Relaxed structures: Fm-3m NbN(100) on P-3m1 BaMg2P2(0001)

5 cells of NbN(100) on 3 of BaMg2P2(0001), with [001] along [11-20]; the film is strained by +2.6% and −1.2% in the plane and +0.1% along its normal. The learned potential PET-MAD placed the film on the substrate, for up to three pairs of terminations. DFT then relaxed up to 6 Å on each side of the interface, with the rest of the substrate held and the rest of the film rigid, and the same atoms of each slab alone.

The interface (9 Ba, 18 Mg, 30 N, 30 Nb and 18 P atoms), relaxed in r2SCAN+rVV10:
105
Lattice="4.35 0 0 -2.175 11.3017 0 0 0 48" pbc="T T F"
Mg 2.169 1.257 7.024
Mg -0.006 5.025 7.024
Mg 2.169 8.792 7.024
P -0.004 2.511 7.576
P 2.171 6.279 7.576
P -0.004 10.046 7.576
Ba 0.001 0.003 9.757
Ba 2.176 3.77 9.757
Ba 0.001 7.538 9.757
P 2.175 1.256 11.842
P 0 5.023 11.842
P 2.175 8.79 11.842
Mg 0 2.511 12.601
Mg 2.175 6.279 12.601
Mg 0 10.046 12.601
Mg 2.175 1.256 14.458
Mg 0 5.023 14.458
Mg 2.175 8.79 14.458
P 0 2.511 15.217
P 2.175 6.279 15.217
P 0 10.046 15.217
Ba 0 0 17.319
Ba 2.175 3.767 17.319
Ba 0 7.534 17.319
P 2.175 1.256 19.42
P 0 5.023 19.42
P 2.175 8.79 19.42
Mg 0 2.511 20.179
Mg 2.175 6.279 20.179
Mg 0 10.046 20.179
Mg 2.175 1.256 22.037
Mg 0 5.023 22.037
Mg 2.175 8.79 22.037
P 0 2.511 22.795
P 2.175 6.279 22.795
P 0 10.046 22.795
Ba 0.074 7.532 24.838
Ba 4.297 0.016 24.947
Ba 2.13 3.763 24.904
P 2.368 8.799 26.929
P 0.019 5.063 26.989
P 1.925 1.184 27.238
Mg 2.334 6.369 27.596
Mg -0.434 2.604 27.73
Mg 0.191 9.829 27.716
N 2.797 6.714 29.682
N 0.613 9.108 29.751
N 3.208 2.435 29.858
Nb -1.569 8.857 29.919
N -1.425 11.168 29.888
Nb 2.922 0.236 30.006
Nb 1.045 2.079 30.08
N 0.875 4.475 30.084
Nb 3.069 4.607 30.127
Nb 0.616 6.694 30.082
Nb 0.732 8.904 31.94
Nb 0.774 0.125 32.008
Nb 3.01 6.903 31.995
Nb 3.023 2.184 32.073
N -1.427 9.123 32.103
N 0.773 11.176 32.139
N 0.838 2.36 32.227
N 2.939 4.488 32.19
N 0.865 6.762 32.206
Nb 0.759 4.588 32.255
N 2.936 6.91 34.238
N -1.223 11.193 34.242
N 2.964 2.293 34.319
N 0.767 8.944 34.266
Nb 0.77 1.992 34.394
N 0.841 4.293 34.406
Nb 3.031 4.698 34.39
Nb 0.744 6.559 34.387
Nb -1.435 9.116 34.401
Nb 0.946 11.264 34.391
N 0.78 2.22 36.519
Nb 2.955 2.22 36.519
Nb 0.78 4.48 36.519
N 2.955 4.48 36.519
N 0.78 6.74 36.519
Nb 2.955 6.74 36.519
N -1.395 9.001 36.519
Nb 0.78 9.001 36.519
Nb -1.395 11.261 36.519
N 0.78 11.261 36.519
N 2.955 2.232 38.679
N 0.78 4.492 38.679
N 2.955 6.753 38.679
N 0.78 9.013 38.679
N -1.395 11.273 38.679
Nb 0.782 2.232 38.86
Nb 2.957 4.492 38.86
Nb 0.782 6.752 38.86
Nb -1.393 9.013 38.86
Nb 0.782 11.273 38.86
Nb 2.961 2.221 40.779
Nb 0.786 4.481 40.779
Nb 2.961 6.742 40.779
Nb 0.786 9.002 40.779
Nb -1.389 11.262 40.779
N 0.787 2.223 41.054
N 2.962 4.483 41.054
N 0.787 6.744 41.054
N -1.388 9.004 41.054
N 0.787 11.264 41.054

The strained slab of Fm-3m NbN(100) alone (30 N and 30 Nb atoms), relaxed in r2SCAN+rVV10:
60
Lattice="4.35 0 0 -2.175 11.3017 0 0 0 25.6" pbc="T T F"
N 0.793 9.354 7.101
N 0.802 0.175 7.156
N 2.967 2.522 7.236
N 2.96 7.05 7.175
N 0.798 4.739 7.298
Nb 2.977 0.273 7.496
Nb 0.793 2.365 7.508
Nb 2.975 4.836 7.521
Nb 0.787 7.208 7.515
Nb -1.377 9.286 7.494
Nb 0.786 9.181 9.412
Nb 0.757 0.312 9.46
Nb 2.982 2.289 9.497
Nb 0.726 4.838 9.507
Nb 3.022 6.796 9.471
N -1.388 9.268 9.546
N 2.928 0.068 9.566
N 0.801 2.585 9.588
N 2.909 4.566 9.581
N 0.85 7.026 9.632
N 0.796 0.327 11.685
N 2.954 2.517 11.691
N 0.82 4.886 11.712
N 2.968 7.034 11.69
N 0.792 9.371 11.653
Nb 2.975 0.286 11.796
Nb 0.782 2.639 11.827
Nb 2.994 4.759 11.799
Nb -1.382 9.361 11.817
Nb 0.796 7.19 11.852
N 0.785 2.199 13.908
Nb 2.96 2.199 13.908
Nb 0.785 4.46 13.908
N 2.96 4.46 13.908
N 0.785 6.72 13.908
Nb 2.96 6.72 13.908
N -1.39 8.98 13.908
Nb 0.785 8.98 13.908
Nb -1.39 11.241 13.908
N 0.785 11.241 13.908
N 2.961 2.212 16.068
N 0.786 4.472 16.068
N 2.961 6.732 16.068
N 0.786 8.993 16.068
N -1.389 11.253 16.068
Nb 0.788 2.211 16.249
Nb 2.963 4.472 16.249
Nb 0.788 6.732 16.249
Nb -1.387 8.992 16.249
Nb 0.788 11.253 16.249
Nb 2.966 2.201 18.169
Nb 0.791 4.461 18.169
Nb 2.966 6.721 18.169
Nb 0.791 8.982 18.169
Nb -1.384 11.242 18.169
N 0.793 2.203 18.443
N 2.968 4.463 18.443
N 0.793 6.724 18.443
N -1.382 8.984 18.443
N 0.793 11.244 18.443
